Relaxed surfaces of Mg2S3Cd2Se (R3m)

Miller indices refer to the conventional cell with roughly a = 4.1 Å, c = 40.6 Å. A slab's termination, or an adsorbate's site, needn't be the most stable one. Unless it was free, the lattice is the bulk crystal's, which may come from another functional.

A (11-20) slab (10 Cd, 10 Mg, 15 S and 5 Se atoms), relaxed in r2SCAN:
40
Lattice="7.1401 0 0 2.38 13.5024 0 0 0 22.6247" pbc="T T F"
Se 4.668 9.219 6.744
S 2.385 5.637 7.038
S 7.172 12.741 7.234
S 7.194 2.416 7.286
Cd 6.859 10.322 7.478
Cd 4.503 6.779 7.566
Mg 6.953 0.109 7.688
Mg 2.192 3.358 7.664
Cd 1.261 6.443 9.14
Cd 3.705 10.076 9.052
S 5.985 5.646 9.236
Se 8.402 9.098 9.164
S 3.656 2.397 9.328
Mg 6.009 3.188 9.254
S 3.693 12.629 9.306
Mg 6.038 13.436 9.265
S 7.197 2.395 11.312
Mg 2.42 3.175 11.312
S 2.392 5.631 11.312
Cd 4.797 6.504 11.312
Se 4.796 9.159 11.312
Cd 7.264 10.117 11.312
S 7.247 12.677 11.312
Mg 2.478 13.414 11.312
S 3.656 2.397 13.297
S 3.693 12.629 13.319
Mg 6.009 3.188 13.371
S 5.985 5.646 13.389
Mg 6.038 13.436 13.36
Cd 1.261 6.443 13.485
Se 8.402 9.098 13.461
Cd 3.705 10.076 13.573
Mg 6.953 0.109 14.937
Mg 2.192 3.358 14.961
Cd 4.503 6.779 15.059
Cd 6.859 10.322 15.146
S 7.194 2.416 15.339
S 7.172 12.741 15.391
S 2.385 5.637 15.587
Se 4.668 9.219 15.88

A (1 0 -1 16) slab (10 Cd, 10 Mg, 15 S and 5 Se atoms), relaxed in r2SCAN with the first 8 atoms held:
40
Lattice="4.1224 0 0 0 23.342 0 0 0 22.9514" pbc="T T F"
Cd 2.061 8.827 11.327
S 0 13.208 11.32
Mg 2.061 14.6 11.415
Se 0 7.24 11.508
S 0 18.931 11.479
S 0 1.317 11.631
Cd 2.061 2.797 11.601
Mg 2.061 20.331 11.561
Se 0 0.942 7.026
S 0 7.471 7.241
S 0 13.242 7.375
S 0 18.725 7.354
Cd 2.061 2.306 7.676
Mg 2.061 8.552 7.727
Mg 2.061 14.349 7.797
Cd 2.061 19.942 7.895
Cd 0 5.895 9.191
S 2.061 10.384 9.297
Mg 0 11.762 9.293
Se 2.061 4.251 9.369
Mg 0 17.469 9.441
S 2.061 16.099 9.469
Cd 0 23.257 9.458
S 2.061 21.762 9.602
S 2.061 16.135 13.343
Se 2.061 10.312 13.522
Mg 0 17.497 13.486
Cd 0 11.955 13.594
S 2.061 21.775 13.56
Mg 0 23.16 13.624
S 2.061 4.248 13.697
Cd 0 5.749 13.77
Mg 2.061 2.355 15.201
Cd 2.061 8.355 15.216
Cd 2.061 14.481 15.191
Mg 2.061 19.949 15.15
S 0 18.828 15.513
S 0 1.24 15.585
S 0 7.162 15.852
Se 0 13.174 15.939

A (11-23) slab (12 Cd, 12 Mg, 18 S and 6 Se atoms), relaxed in r2SCAN with the first 18 atoms held:
48
Lattice="7.1401 0 0 -1.19 13.6588 0 0 0 26.2062" pbc="T T F"
Cd 1.19 5.506 10.866
Se 1.19 8.121 11.265
Cd 3.57 9.174 11.426
S 3.57 11.685 11.809
Mg 5.95 12.405 11.919
S 0 1.171 12.289
Mg 2.38 1.905 12.401
S 2.38 4.324 12.771
Cd 4.76 5.195 12.904
Se 4.76 7.81 13.303
Cd 0 8.863 13.463
S 0 11.374 13.847
Mg 2.38 12.094 13.957
S 3.57 0.86 14.327
Mg 5.95 1.594 14.439
S 5.95 4.013 14.808
Cd 1.19 4.884 14.941
Se 1.19 7.499 15.34
Se 0.979 8.879 6.674
Cd 3.044 9.974 7.486
S 3.582 12.354 7.814
S 0.033 1.71 8.331
Mg 5.778 13.005 8.366
S 2.246 4.982 8.633
Mg 2.141 2.629 8.832
Cd 0.141 9.272 9.02
Se 4.713 8.56 9.128
Cd 4.354 6.025 9.247
S 0.061 11.811 9.905
Mg 2.366 12.679 9.855
Mg 5.954 2.238 10.329
S 3.608 1.45 10.357
S 5.919 4.67 10.736
Cd 3.674 8.359 15.626
S 3.582 10.96 15.824
Mg 5.92 11.765 15.964
S -0.039 0.591 16.379
Mg 2.37 1.22 16.392
S 2.567 3.674 16.763
Cd 4.934 4.821 17.025
Cd -0.345 8.424 17.208
Mg 2.059 11.634 17.55
Se 4.606 7.244 17.845
S -0.112 10.767 17.887
Mg 5.477 1.207 18.064
S 3.381 0.208 18.344
Cd 0.768 3.587 18.258
S 5.752 3.37 19.096

A (1 0 -1 10) slab (8 Cd, 8 Mg, 12 S and 4 Se atoms), relaxed in r2SCAN with the first 13 atoms held:
32
Lattice="4.1224 0 0 0 17.998 0 0 0 24.1872" pbc="T T F"
Cd 2.061 14.752 10.08
Mg 0 5.538 10.27
S 0 1.02 11.079
S 2.061 9.733 11.331
Mg 2.061 2.353 11.49
Cd 0 11.181 11.641
S 0 6.554 12.547
Se 2.061 15.526 12.57
Cd 0 17.112 12.758
Mg 2.061 7.898 12.948
S 2.061 3.381 13.757
S 0 12.094 14.009
Mg 0 4.714 14.168
Se 2.061 10.481 6.833
S 0 1.98 7.34
Cd 0 11.573 7.818
Mg 2.061 2.928 7.955
S 0 7.209 8.614
S 2.061 16.69 8.589
Cd 2.061 8.573 8.66
Mg 0 17.931 8.665
Se 0 13.125 9.914
S 2.061 4.236 10.037
Cd 2.061 13.569 14.321
Mg 0 9.983 14.989
Cd 2.061 1.356 15.074
S 2.061 8.771 15.35
Se 0 17.919 15.522
Mg 2.061 6.555 16.354
S 0 5.43 16.512
Cd 0 15.492 16.491
S 2.061 14.234 16.814
